Relaxed structures from a DFT study of Ta(N(CH3)2)3 adsorbed on N-terminated ε-TaN(10-11)

They can include metastable forms and reference structures, such as a clean host or a free molecule. Learned potentials proposed many of the starting structures, and made any amorphous part.

A slab (C6H18N87Ta85), relaxed in rev-vdW-DF2 with the first 98 atoms held:
196
Lattice="14.9646 0 0 -5.2147 13.088 0 0 0 27.5" pbc="T T F"
N 11.251 1.442 6
N 1.955 3.312 6
N 7.623 5.182 6
N -1.673 7.051 6
N 3.996 8.921 6
N 9.664 10.791 6
N 0.368 12.661 6
Ta 7.607 0.112 6.553
Ta 13.276 1.981 6.553
Ta 3.98 3.851 6.553
Ta 9.648 5.721 6.553
Ta 0.352 7.59 6.553
Ta 6.02 9.46 6.553
Ta -3.276 11.33 6.553
N 3.023 0.073 6.961
Ta 1.599 1.541 6.961
N 8.692 1.943 6.961
Ta 7.267 3.411 6.961
N -0.604 3.812 6.961
Ta -2.029 5.281 6.961
N 5.064 5.682 6.961
Ta 3.64 7.15 6.961
N 10.732 7.552 6.961
Ta 9.308 9.02 6.961
N 1.436 9.422 6.961
Ta 0.012 10.89 6.961
N 7.105 11.291 6.961
Ta 5.68 12.76 6.961
Ta 4.886 1.101 7.369
Ta 10.555 2.971 7.369
Ta 1.259 4.841 7.369
Ta 6.927 6.711 7.369
Ta -2.369 8.58 7.369
Ta 3.3 10.45 7.369
Ta 8.968 12.32 7.369
N -0.182 1.239 7.922
N 5.487 3.109 7.922
N 11.155 4.979 7.922
N 1.859 6.848 7.922
N 7.527 8.718 7.922
N -1.769 10.588 7.922
N 3.9 12.457 7.922
N 6.716 0.673 8.447
N 12.385 2.542 8.447
N 3.089 4.412 8.447
N 8.757 6.282 8.447
N -0.539 8.151 8.447
N 5.129 10.021 8.447
N -4.167 11.891 8.447
Ta 8.741 1.212 9
Ta -0.555 3.081 9
Ta 5.113 4.951 9
Ta 10.782 6.821 9
Ta 1.486 8.69 9
Ta 7.154 10.56 9
Ta -2.142 12.43 9
Ta 12.029 0.772 9.408
N 4.157 1.173 9.408
Ta 2.733 2.641 9.408
N 9.826 3.043 9.408
Ta 8.401 4.511 9.408
N 0.529 4.912 9.408
Ta -0.895 6.381 9.408
N 6.198 6.782 9.408
Ta 4.773 8.251 9.408
N -3.098 8.652 9.408
Ta 10.442 10.12 9.408
N 2.57 10.521 9.408
Ta 1.146 11.99 9.408
N 8.239 12.391 9.408
Ta 0.352 0.332 9.816
Ta 6.02 2.201 9.816
Ta 11.689 4.071 9.816
Ta 2.393 5.941 9.816
Ta 8.061 7.811 9.816
Ta -1.235 9.68 9.816
Ta 4.433 11.55 9.816
N 10.248 0.469 10.369
N 0.952 2.339 10.369
N 6.62 4.209 10.369
N 12.289 6.078 10.369
N 2.993 7.948 10.369
N 8.661 9.818 10.369
N -0.635 11.688 10.369
N 7.85 1.772 10.894
N -1.446 3.642 10.894
N 4.223 5.512 10.894
N 9.891 7.382 10.894
N 0.595 9.251 10.894
N 6.263 11.121 10.894
N -3.033 12.991 10.894
Ta 4.206 0.442 11.447
Ta 9.875 2.312 11.447
Ta 0.579 4.181 11.447
Ta 6.247 6.051 11.447
Ta -3.049 7.921 11.447
Ta 2.619 9.79 11.447
Ta 8.288 11.66 11.447
Ta 13.17 1.864 11.842
N 1.658 6.024 11.816
N 14.589 0.398 11.854
N 5.287 2.275 11.863
Ta 3.87 3.744 11.866
N 10.968 4.14 11.859
Ta 9.553 5.605 11.851
Ta 0.241 7.479 11.853
N 7.335 7.873 11.859
Ta 5.924 9.344 11.851
N -1.955 9.741 11.863
Ta -3.37 11.212 11.855
N 3.708 11.613 11.859
Ta 2.295 13.085 11.854
Ta 1.497 1.432 12.262
Ta 7.151 3.303 12.269
Ta 12.829 5.191 12.28
Ta 3.537 7.037 12.256
Ta 9.197 8.905 12.269
Ta -0.1 10.784 12.266
Ta 5.569 12.647 12.267
N 11.393 1.577 12.793
N 2.087 3.447 12.814
N 7.766 5.312 12.793
N -1.54 7.174 12.817
N 4.139 9.056 12.794
N 9.805 10.916 12.792
N 0.507 12.802 12.796
N 8.97 2.832 13.342
N -0.325 4.702 13.322
N 5.349 6.549 13.347
N 11.019 8.429 13.343
N 1.717 10.317 13.33
N 7.38 12.17 13.332
N 3.304 0.971 13.371
Ta 5.374 1.616 13.943
Ta 11.059 3.472 13.939
Ta 1.748 5.338 13.866
Ta 7.415 7.205 13.932
Ta -1.851 9.055 13.93
Ta 3.792 10.954 13.937
Ta 9.445 12.805 13.918
Ta 1.329 8.512 14.247
Ta 8.562 1.036 14.272
N 0.737 1.518 14.261
Ta -0.694 2.921 14.291
N 6.399 3.452 14.326
Ta 4.87 4.773 14.302
N 12.11 5.291 14.33
Ta 10.601 6.629 14.272
N 2.822 7.153 14.291
N 8.474 9.027 14.323
Ta 6.974 10.377 14.271
N -0.819 10.897 14.32
Ta -2.321 12.245 14.272
N 4.844 12.774 14.323
Ta 11.958 0.745 14.599
Ta 8.316 4.48 14.594
Ta 4.7 8.212 14.595
Ta 10.371 10.081 14.596
Ta 1.072 11.965 14.593
Ta 2.579 2.558 14.691
Ta -0.897 6.238 14.726
N -0.4 8.164 15.117
N 6.802 0.707 15.16
N 12.486 2.565 15.157
N 8.847 6.302 15.162
N 5.219 10.04 15.156
N -4.081 11.911 15.156
N 3.079 4.518 15.316
Ta 1.275 4.597 16.509
H -0.065 1.743 16.774
N 1.921 2.536 16.811
H 13.08 4.005 16.88
N -0.614 5.737 16.885
H 3.887 6.378 16.877
H 1.189 0.576 17.239
C 0.876 1.63 17.331
H 3.925 3.05 17.349
C -1.654 4.873 17.51
H 0.368 7.55 17.464
H 3.455 1.364 17.707
C 3.106 2.411 17.702
H 12.381 5.452 17.653
H -1.398 7.566 17.662
C -0.494 6.943 17.756
C 3.542 6.268 17.918
N 2.314 5.501 17.956
H 0.679 1.852 18.397
H 3.398 7.274 18.358
H -1.332 4.528 18.513
H 4.348 5.767 18.49
H 2.846 2.699 18.737
H -0.393 6.638 18.81
H 0.925 4.694 19.347
C 1.847 5.304 19.322
H 1.625 6.263 19.826
H 2.611 4.775 19.924

A slab (C6H18N87Ta85), relaxed in rev-vdW-DF2 with the first 98 atoms held:
196
Lattice="14.9646 0 0 -5.2147 13.088 0 0 0 27.5" pbc="T T F"
N 11.251 1.442 6
N 1.955 3.312 6
N 7.623 5.182 6
N -1.673 7.051 6
N 3.996 8.921 6
N 9.664 10.791 6
N 0.368 12.661 6
Ta 7.607 0.112 6.553
Ta 13.276 1.981 6.553
Ta 3.98 3.851 6.553
Ta 9.648 5.721 6.553
Ta 0.352 7.59 6.553
Ta 6.02 9.46 6.553
Ta -3.276 11.33 6.553
N 3.023 0.073 6.961
Ta 1.599 1.541 6.961
N 8.692 1.943 6.961
Ta 7.267 3.411 6.961
N -0.604 3.812 6.961
Ta -2.029 5.281 6.961
N 5.064 5.682 6.961
Ta 3.64 7.15 6.961
N 10.732 7.552 6.961
Ta 9.308 9.02 6.961
N 1.436 9.422 6.961
Ta 0.012 10.89 6.961
N 7.105 11.291 6.961
Ta 5.68 12.76 6.961
Ta 4.886 1.101 7.369
Ta 10.555 2.971 7.369
Ta 1.259 4.841 7.369
Ta 6.927 6.711 7.369
Ta -2.369 8.58 7.369
Ta 3.3 10.45 7.369
Ta 8.968 12.32 7.369
N -0.182 1.239 7.922
N 5.487 3.109 7.922
N 11.155 4.979 7.922
N 1.859 6.848 7.922
N 7.527 8.718 7.922
N -1.769 10.588 7.922
N 3.9 12.457 7.922
N 6.716 0.673 8.447
N 12.385 2.542 8.447
N 3.089 4.412 8.447
N 8.757 6.282 8.447
N -0.539 8.151 8.447
N 5.129 10.021 8.447
N -4.167 11.891 8.447
Ta 8.741 1.212 9
Ta -0.555 3.081 9
Ta 5.113 4.951 9
Ta 10.782 6.821 9
Ta 1.486 8.69 9
Ta 7.154 10.56 9
Ta -2.142 12.43 9
Ta 12.029 0.772 9.408
N 4.157 1.173 9.408
Ta 2.733 2.641 9.408
N 9.826 3.043 9.408
Ta 8.401 4.511 9.408
N 0.529 4.912 9.408
Ta -0.895 6.381 9.408
N 6.198 6.782 9.408
Ta 4.773 8.251 9.408
N -3.098 8.652 9.408
Ta 10.442 10.12 9.408
N 2.57 10.521 9.408
Ta 1.146 11.99 9.408
N 8.239 12.391 9.408
Ta 0.352 0.332 9.816
Ta 6.02 2.201 9.816
Ta 11.689 4.071 9.816
Ta 2.393 5.941 9.816
Ta 8.061 7.811 9.816
Ta -1.235 9.68 9.816
Ta 4.433 11.55 9.816
N 10.248 0.469 10.369
N 0.952 2.339 10.369
N 6.62 4.209 10.369
N 12.289 6.078 10.369
N 2.993 7.948 10.369
N 8.661 9.818 10.369
N -0.635 11.688 10.369
N 7.85 1.772 10.894
N -1.446 3.642 10.894
N 4.223 5.512 10.894
N 9.891 7.382 10.894
N 0.595 9.251 10.894
N 6.263 11.121 10.894
N -3.033 12.991 10.894
Ta 4.206 0.442 11.447
Ta 9.875 2.312 11.447
Ta 0.579 4.181 11.447
Ta 6.247 6.051 11.447
Ta -3.049 7.921 11.447
Ta 2.619 9.79 11.447
Ta 8.288 11.66 11.447
Ta 3.878 3.736 11.846
N 7.328 7.895 11.818
N 14.591 0.395 11.858
Ta 13.178 1.867 11.853
N 5.294 2.265 11.853
N 10.955 4.144 11.864
Ta 9.539 5.614 11.87
N 1.674 6.01 11.863
Ta 0.257 7.474 11.851
Ta 5.909 9.349 11.852
N -1.962 9.743 11.859
Ta -3.373 11.214 11.851
N 3.713 11.609 11.863
Ta 2.298 13.08 11.854
Ta 1.486 1.429 12.268
Ta 7.162 3.301 12.262
Ta 12.819 5.173 12.27
Ta 3.536 7.062 12.281
Ta 9.204 8.908 12.256
Ta -0.1 10.774 12.269
Ta 5.567 12.654 12.265
N 11.39 1.584 12.795
N 2.097 3.448 12.794
N 7.752 5.313 12.812
N -1.529 7.182 12.793
N 4.129 9.042 12.824
N 9.807 10.926 12.793
N 0.509 12.785 12.792
N 3.299 0.953 13.333
N -0.328 4.701 13.341
N 5.347 6.575 13.322
N 11.019 8.421 13.349
N 1.722 10.298 13.342
N 7.384 12.19 13.324
N 8.97 2.837 13.364
Ta 5.365 1.585 13.918
Ta 11.037 3.483 13.943
Ta 1.759 5.342 13.939
Ta 7.412 7.2 13.866
Ta -1.881 9.073 13.932
Ta 3.817 10.921 13.93
Ta 9.459 12.821 13.935
Ta 6.998 10.385 14.232
Ta 8.564 1.025 14.272
N 0.764 1.552 14.325
Ta -0.732 2.905 14.275
N 6.41 3.38 14.269
Ta 4.97 4.785 14.272
N 12.066 5.323 14.324
Ta 10.55 6.648 14.304
N 2.81 7.16 14.327
Ta 1.307 8.501 14.273
N 8.487 9.018 14.282
N -0.825 10.898 14.323
Ta -2.324 12.248 14.272
N 4.851 12.763 14.321
Ta 11.955 0.746 14.592
Ta 2.662 2.615 14.596
Ta -0.976 6.35 14.595
Ta 10.36 10.082 14.601
Ta 1.076 11.95 14.596
Ta 8.246 4.421 14.678
Ta 4.772 8.101 14.743
N 5.273 10.032 15.122
N 6.804 0.691 15.157
N 12.472 2.578 15.159
N 3.201 4.438 15.155
N -0.448 8.172 15.163
N -4.078 11.908 15.16
N 8.754 6.37 15.329
Ta 7.06 6.593 16.554
H 5.591 3.667 16.761
N 7.583 4.456 16.808
H 4.001 5.753 16.926
N 5.023 7.647 16.869
H 7.133 9.878 16.917
H 8.916 9.787 17.02
H 6.85 2.48 17.136
C 6.54 3.526 17.295
H 9.633 4.824 17.317
H 5.156 9.71 17.374
C 4.633 6.409 17.539
C 7.962 9.484 17.519
H 9.064 3.167 17.622
C 8.777 4.231 17.666
N 7.899 8.049 17.656
C 4.855 8.768 17.836
H 5.548 5.786 17.856
H 10 7.817 17.892
H 3.789 8.848 18.106
H 6.364 3.686 18.376
C 9.053 7.588 18.425
H 4.158 6.601 18.514
H 7.955 9.988 18.504
H 9.016 6.507 18.608
H 8.553 4.479 18.723
H 5.446 8.586 18.751
H 9.078 8.085 19.412

A slab (C6H18N87Ta85), relaxed in rev-vdW-DF2 with the first 98 atoms held:
196
Lattice="14.9646 0 0 -5.2147 13.088 0 0 0 27.5" pbc="T T F"
N 11.251 1.442 6
N 1.955 3.312 6
N 7.623 5.182 6
N -1.673 7.051 6
N 3.996 8.921 6
N 9.664 10.791 6
N 0.368 12.661 6
Ta 7.607 0.112 6.553
Ta 13.276 1.981 6.553
Ta 3.98 3.851 6.553
Ta 9.648 5.721 6.553
Ta 0.352 7.59 6.553
Ta 6.02 9.46 6.553
Ta -3.276 11.33 6.553
N 3.023 0.073 6.961
Ta 1.599 1.541 6.961
N 8.692 1.943 6.961
Ta 7.267 3.411 6.961
N -0.604 3.812 6.961
Ta -2.029 5.281 6.961
N 5.064 5.682 6.961
Ta 3.64 7.15 6.961
N 10.732 7.552 6.961
Ta 9.308 9.02 6.961
N 1.436 9.422 6.961
Ta 0.012 10.89 6.961
N 7.105 11.291 6.961
Ta 5.68 12.76 6.961
Ta 4.886 1.101 7.369
Ta 10.555 2.971 7.369
Ta 1.259 4.841 7.369
Ta 6.927 6.711 7.369
Ta -2.369 8.58 7.369
Ta 3.3 10.45 7.369
Ta 8.968 12.32 7.369
N -0.182 1.239 7.922
N 5.487 3.109 7.922
N 11.155 4.979 7.922
N 1.859 6.848 7.922
N 7.527 8.718 7.922
N -1.769 10.588 7.922
N 3.9 12.457 7.922
N 6.716 0.673 8.447
N 12.385 2.542 8.447
N 3.089 4.412 8.447
N 8.757 6.282 8.447
N -0.539 8.151 8.447
N 5.129 10.021 8.447
N -4.167 11.891 8.447
Ta 8.741 1.212 9
Ta -0.555 3.081 9
Ta 5.113 4.951 9
Ta 10.782 6.821 9
Ta 1.486 8.69 9
Ta 7.154 10.56 9
Ta -2.142 12.43 9
Ta 12.029 0.772 9.408
N 4.157 1.173 9.408
Ta 2.733 2.641 9.408
N 9.826 3.043 9.408
Ta 8.401 4.511 9.408
N 0.529 4.912 9.408
Ta -0.895 6.381 9.408
N 6.198 6.782 9.408
Ta 4.773 8.251 9.408
N -3.098 8.652 9.408
Ta 10.442 10.12 9.408
N 2.57 10.521 9.408
Ta 1.146 11.99 9.408
N 8.239 12.391 9.408
Ta 0.352 0.332 9.816
Ta 6.02 2.201 9.816
Ta 11.689 4.071 9.816
Ta 2.393 5.941 9.816
Ta 8.061 7.811 9.816
Ta -1.235 9.68 9.816
Ta 4.433 11.55 9.816
N 10.248 0.469 10.369
N 0.952 2.339 10.369
N 6.62 4.209 10.369
N 12.289 6.078 10.369
N 2.993 7.948 10.369
N 8.661 9.818 10.369
N -0.635 11.688 10.369
N 7.85 1.772 10.894
N -1.446 3.642 10.894
N 4.223 5.512 10.894
N 9.891 7.382 10.894
N 0.595 9.251 10.894
N 6.263 11.121 10.894
N -3.033 12.991 10.894
Ta 4.206 0.442 11.447
Ta 9.875 2.312 11.447
Ta 0.579 4.181 11.447
Ta 6.247 6.051 11.447
Ta -3.049 7.921 11.447
Ta 2.619 9.79 11.447
Ta 8.288 11.66 11.447
N 5.287 2.286 11.818
Ta -3.378 11.214 11.846
Ta 7.498 0.005 11.87
N 14.598 0.401 11.863
Ta 13.181 1.865 11.851
Ta 3.868 3.74 11.852
N 10.962 4.134 11.859
Ta 9.551 5.605 11.851
N 1.673 6 11.863
Ta 0.257 7.471 11.854
N 7.336 7.874 11.858
Ta 5.923 9.346 11.853
N -1.962 9.743 11.853
N 3.7 11.623 11.865
Ta 1.495 1.453 12.281
Ta 7.163 3.298 12.256
Ta 12.824 5.165 12.269
Ta 3.527 7.045 12.265
Ta 9.195 8.908 12.268
Ta -0.094 10.78 12.262
Ta 5.564 12.652 12.27
N 11.395 1.573 12.793
N 2.088 3.433 12.824
N 7.766 5.317 12.793
N -1.532 7.176 12.792
N 4.134 9.063 12.795
N 9.806 10.926 12.794
N 0.496 12.792 12.812
N 3.306 0.966 13.322
N 8.978 2.812 13.349
N -0.319 4.689 13.342
N 5.343 6.581 13.324
N 11.008 8.432 13.334
N 7.381 12.179 13.341
N 1.715 10.316 13.364
Ta 5.37 1.591 13.867
Ta 11.043 3.464 13.932
Ta 1.776 5.312 13.93
Ta 7.418 7.212 13.935
Ta -1.89 9.064 13.918
Ta 3.781 10.962 13.943
Ta 9.468 12.821 13.939
Ta 4.958 4.776 14.232
Ta 8.51 1.039 14.304
N 0.769 1.551 14.326
Ta -0.734 2.892 14.273
N 6.446 3.408 14.281
N 12.099 5.289 14.323
Ta 10.6 6.638 14.272
N 2.81 7.154 14.321
Ta 1.309 8.504 14.272
N 8.473 9.03 14.325
Ta 6.978 10.383 14.275
N -0.845 10.859 14.27
Ta -2.286 12.263 14.271
N 4.81 12.802 14.324
Ta 11.948 0.741 14.595
Ta 8.319 4.473 14.601
Ta -0.965 6.341 14.596
Ta 4.699 8.225 14.592
Ta 10.371 10.094 14.596
Ta 2.731 2.493 14.742
Ta 0.992 11.9 14.677
N 3.232 4.423 15.122
N 12.476 2.563 15.163
N 8.846 6.299 15.16
N -0.451 8.17 15.157
N 5.217 10.057 15.16
N -4.055 11.917 15.155
N 6.715 0.761 15.33
Ta 5.026 0.984 16.557
H -1.663 11.148 16.761
N 0.33 11.935 16.809
H 1.973 0.14 16.923
N 2.988 2.037 16.867
H 5.125 4.267 16.899
H 6.907 4.154 17.008
H -0.406 9.96 17.135
C -0.714 11.006 17.296
H 2.378 12.307 17.322
H 3.139 4.099 17.375
C 2.596 0.801 17.539
C 5.947 3.869 17.507
H 1.815 10.645 17.613
N 5.863 2.437 17.662
C 1.524 11.708 17.665
C 2.829 3.159 17.835
H 3.512 0.185 17.868
H 7.955 2.176 17.941
H 1.762 3.249 18.102
H -0.891 11.165 18.376
H 2.111 0.996 18.508
C 6.995 1.969 18.459
H 5.944 4.385 18.486
H 6.936 0.891 18.654
H 1.298 11.947 18.724
H 3.415 2.971 18.75
H 7.008 2.478 19.439

A slab (C6H18N87Ta85), relaxed in rev-vdW-DF2 with the first 98 atoms held:
196
Lattice="14.9646 0 0 -5.2147 13.088 0 0 0 27.5" pbc="T T F"
N 11.251 1.442 6
N 1.955 3.312 6
N 7.623 5.182 6
N -1.673 7.051 6
N 3.996 8.921 6
N 9.664 10.791 6
N 0.368 12.661 6
Ta 7.607 0.112 6.553
Ta 13.276 1.981 6.553
Ta 3.98 3.851 6.553
Ta 9.648 5.721 6.553
Ta 0.352 7.59 6.553
Ta 6.02 9.46 6.553
Ta -3.276 11.33 6.553
N 3.023 0.073 6.961
Ta 1.599 1.541 6.961
N 8.692 1.943 6.961
Ta 7.267 3.411 6.961
N -0.604 3.812 6.961
Ta -2.029 5.281 6.961
N 5.064 5.682 6.961
Ta 3.64 7.15 6.961
N 10.732 7.552 6.961
Ta 9.308 9.02 6.961
N 1.436 9.422 6.961
Ta 0.012 10.89 6.961
N 7.105 11.291 6.961
Ta 5.68 12.76 6.961
Ta 4.886 1.101 7.369
Ta 10.555 2.971 7.369
Ta 1.259 4.841 7.369
Ta 6.927 6.711 7.369
Ta -2.369 8.58 7.369
Ta 3.3 10.45 7.369
Ta 8.968 12.32 7.369
N -0.182 1.239 7.922
N 5.487 3.109 7.922
N 11.155 4.979 7.922
N 1.859 6.848 7.922
N 7.527 8.718 7.922
N -1.769 10.588 7.922
N 3.9 12.457 7.922
N 6.716 0.673 8.447
N 12.385 2.542 8.447
N 3.089 4.412 8.447
N 8.757 6.282 8.447
N -0.539 8.151 8.447
N 5.129 10.021 8.447
N -4.167 11.891 8.447
Ta 8.741 1.212 9
Ta -0.555 3.081 9
Ta 5.113 4.951 9
Ta 10.782 6.821 9
Ta 1.486 8.69 9
Ta 7.154 10.56 9
Ta -2.142 12.43 9
Ta 12.029 0.772 9.408
N 4.157 1.173 9.408
Ta 2.733 2.641 9.408
N 9.826 3.043 9.408
Ta 8.401 4.511 9.408
N 0.529 4.912 9.408
Ta -0.895 6.381 9.408
N 6.198 6.782 9.408
Ta 4.773 8.251 9.408
N -3.098 8.652 9.408
Ta 10.442 10.12 9.408
N 2.57 10.521 9.408
Ta 1.146 11.99 9.408
N 8.239 12.391 9.408
Ta 0.352 0.332 9.816
Ta 6.02 2.201 9.816
Ta 11.689 4.071 9.816
Ta 2.393 5.941 9.816
Ta 8.061 7.811 9.816
Ta -1.235 9.68 9.816
Ta 4.433 11.55 9.816
N 10.248 0.469 10.369
N 0.952 2.339 10.369
N 6.62 4.209 10.369
N 12.289 6.078 10.369
N 2.993 7.948 10.369
N 8.661 9.818 10.369
N -0.635 11.688 10.369
N 7.85 1.772 10.894
N -1.446 3.642 10.894
N 4.223 5.512 10.894
N 9.891 7.382 10.894
N 0.595 9.251 10.894
N 6.263 11.121 10.894
N -3.033 12.991 10.894
Ta 4.206 0.442 11.447
Ta 9.875 2.312 11.447
Ta 0.579 4.181 11.447
Ta 6.247 6.051 11.447
Ta -3.049 7.921 11.447
Ta 2.619 9.79 11.447
Ta 8.288 11.66 11.447
N 5.287 2.286 11.818
Ta -3.378 11.215 11.846
Ta 7.498 0.005 11.87
N 14.598 0.401 11.863
Ta 13.181 1.865 11.851
Ta 3.868 3.74 11.852
N 10.962 4.133 11.859
Ta 9.551 5.605 11.851
N 1.673 6 11.863
Ta 0.257 7.471 11.854
N 7.336 7.874 11.858
Ta 5.923 9.346 11.854
N -1.962 9.744 11.853
N 3.7 11.623 11.865
Ta 1.495 1.453 12.281
Ta 7.164 3.298 12.256
Ta 12.824 5.165 12.269
Ta 3.527 7.045 12.265
Ta 9.196 8.908 12.268
Ta -0.094 10.78 12.262
Ta 5.564 12.652 12.27
N 11.395 1.573 12.793
N 2.088 3.433 12.824
N 7.766 5.317 12.793
N -1.532 7.176 12.792
N 4.134 9.063 12.795
N 9.806 10.927 12.794
N 0.496 12.792 12.812
N 3.306 0.967 13.321
N 8.978 2.812 13.348
N -0.319 4.689 13.342
N 5.343 6.58 13.324
N 11.008 8.432 13.333
N 7.381 12.18 13.341
N 1.715 10.316 13.365
Ta 5.371 1.591 13.865
Ta 11.043 3.464 13.932
Ta 1.777 5.312 13.93
Ta 7.418 7.212 13.935
Ta -1.89 9.064 13.918
Ta 3.781 10.962 13.943
Ta 9.468 12.821 13.94
Ta 4.957 4.775 14.233
Ta 8.508 1.039 14.304
N 0.769 1.551 14.326
Ta -0.734 2.892 14.273
N 6.446 3.409 14.283
N 12.099 5.289 14.323
Ta 10.6 6.639 14.272
N 2.81 7.154 14.321
Ta 1.309 8.504 14.272
N 8.473 9.031 14.325
Ta 6.978 10.384 14.275
N -0.845 10.859 14.27
Ta -2.285 12.265 14.273
N 4.81 12.802 14.324
Ta 11.948 0.74 14.595
Ta 8.32 4.473 14.6
Ta -0.965 6.341 14.596
Ta 4.699 8.225 14.592
Ta 10.372 10.094 14.597
Ta 2.731 2.49 14.743
Ta 0.991 11.9 14.678
N 3.231 4.422 15.122
N 12.476 2.563 15.163
N 8.846 6.299 15.16
N -0.451 8.17 15.157
N 5.217 10.057 15.159
N -4.054 11.918 15.155
N 6.712 0.761 15.329
Ta 5.016 0.983 16.553
H -1.663 11.144 16.761
N 0.328 11.935 16.808
H 1.958 0.139 16.927
N 2.976 2.035 16.869
H 5.058 4.263 16.927
H 6.842 4.203 17.03
H -0.405 9.959 17.138
C -0.715 11.005 17.296
H 2.379 12.298 17.314
H 3.084 4.101 17.372
C 2.591 0.795 17.537
C 5.894 3.879 17.525
H 1.804 10.646 17.63
N 5.854 2.441 17.652
C 1.521 11.711 17.668
H 7.961 2.233 17.848
C 2.798 3.154 17.836
H 3.509 0.174 17.851
H 1.732 3.221 18.108
C 7.027 1.992 18.399
H -0.893 11.166 18.376
H 2.122 0.986 18.516
H 5.877 4.374 18.515
H 7.006 0.91 18.578
H 3.393 2.981 18.748
H 1.298 11.968 18.723
H 7.065 2.487 19.386
